Relaxed structures from a DFT study of these cases:
- bulk tetragonal (P4mm) PbZr0.5Ti0.5O3; ordered alloy, stress-free
- bulk fcc Ag; stress-free
- a shorted capacitor of tetragonal (P4mm) PbZr0.5Ti0.5O3 (001) between Ag(001) electrodes; 17 cation planes thick, ending in PbO, ordered alloy, fcc Ag strained to fit the film, single domain

They can include metastable forms, forms that only their symmetry keeps from distorting, and reference structures, such as a clean host or a free molecule. Many lattices were held, and may come from another functional. Learned potentials proposed many of the starting structures, and made any amorphous part.

A periodic stack of film and electrode (20 Ag, 50 O, 18 Pb, 8 Ti and 8 Zr atoms), relaxed in r2SCAN+rVV10 with its third lattice vector free:
104
Lattice="5.6398 0 0 0 5.6398 0 2.8199 2.8199 47.238" pbc="T T T"
O 1.341 1.478 1.44
O 4.298 1.478 1.44
O 1.341 4.161 1.44
O 4.298 4.161 1.44
Zr 2.82 5.64 1.67
Ti 5.64 2.82 1.892
O 5.64 2.82 3.633
O 2.82 5.64 3.693
Pb 2.82 2.82 4.123
Pb 5.64 5.64 4.123
O 1.362 1.458 5.678
O 4.278 1.458 5.678
O 1.362 4.181 5.678
O 4.278 4.181 5.678
Zr 2.82 5.64 5.981
Ti 5.64 2.82 6.057
O 5.64 2.82 7.813
O 2.82 5.64 7.97
Pb 2.82 2.82 8.36
Pb 5.64 5.64 8.36
O 1.362 1.458 9.919
O 4.278 1.458 9.919
O 1.362 4.181 9.919
O 4.278 4.181 9.919
Zr 2.82 5.64 10.237
Ti 5.64 2.82 10.298
O 5.64 2.82 12.054
O 2.82 5.64 12.224
Pb 2.82 2.82 12.609
Pb 5.64 5.64 12.609
O 1.362 1.458 14.169
O 4.278 1.458 14.169
O 1.362 4.181 14.169
O 4.278 4.181 14.169
Ti 5.64 2.82 14.55
Zr 2.82 5.64 14.488
O 5.64 2.82 16.305
O 2.82 5.64 16.477
Pb 2.82 2.82 16.861
Pb 5.64 5.64 16.861
O 1.362 1.458 18.422
O 4.278 1.458 18.422
O 1.362 4.181 18.422
O 4.278 4.181 18.422
Zr 2.82 5.64 18.74
Ti 5.64 2.82 18.803
O 5.64 2.82 20.558
O 2.82 5.64 20.729
Pb 2.82 2.82 21.114
Pb 5.64 5.64 21.114
O 1.362 1.458 22.675
O 4.278 1.458 22.675
O 1.362 4.181 22.675
O 4.278 4.181 22.675
Zr 2.82 5.64 22.993
Ti 5.64 2.82 23.056
O 5.64 2.82 24.812
O 2.82 5.64 24.982
Pb 2.82 2.82 25.366
Pb 5.64 5.64 25.366
O 4.278 4.181 26.928
O 7.001 4.181 26.928
O 4.278 7.098 26.928
O 7.001 7.098 26.928
Zr 2.82 5.64 27.248
Ti 5.64 2.82 27.307
O 5.64 2.82 29.063
O 2.82 5.64 29.234
Pb 2.82 2.82 29.616
Pb 5.64 5.64 29.616
O 4.28 4.18 31.176
O 7 4.18 31.176
O 4.28 7.1 31.176
O 7 7.1 31.176
Ti 5.64 2.82 31.549
Zr 2.82 5.64 31.521
O 5.64 2.82 33.33
O 2.82 5.64 33.514
Pb 2.82 2.82 33.856
Pb 5.64 5.64 33.856
Ag 4.233 4.227 36.272
Ag 7.047 4.227 36.272
Ag 4.233 7.053 36.272
Ag 7.047 7.053 36.272
Ag 2.82 2.82 38.351
Ag 5.64 2.82 38.37
Ag 2.82 5.64 38.363
Ag 5.64 5.64 38.351
Ag 4.234 4.225 40.448
Ag 7.045 4.225 40.448
Ag 4.234 7.054 40.448
Ag 7.045 7.054 40.448
Ag 2.82 2.82 42.539
Ag 2.82 5.64 42.523
Ag 5.64 5.64 42.539
Ag 5.64 2.82 42.594
Ag 4.234 4.226 44.633
Ag 7.046 4.226 44.633
Ag 4.234 7.054 44.633
Ag 7.046 7.054 44.633
O 2.82 5.64 46.011
O 5.64 2.82 46.715
Pb 2.82 2.82 47.148
Pb 5.64 5.64 47.148
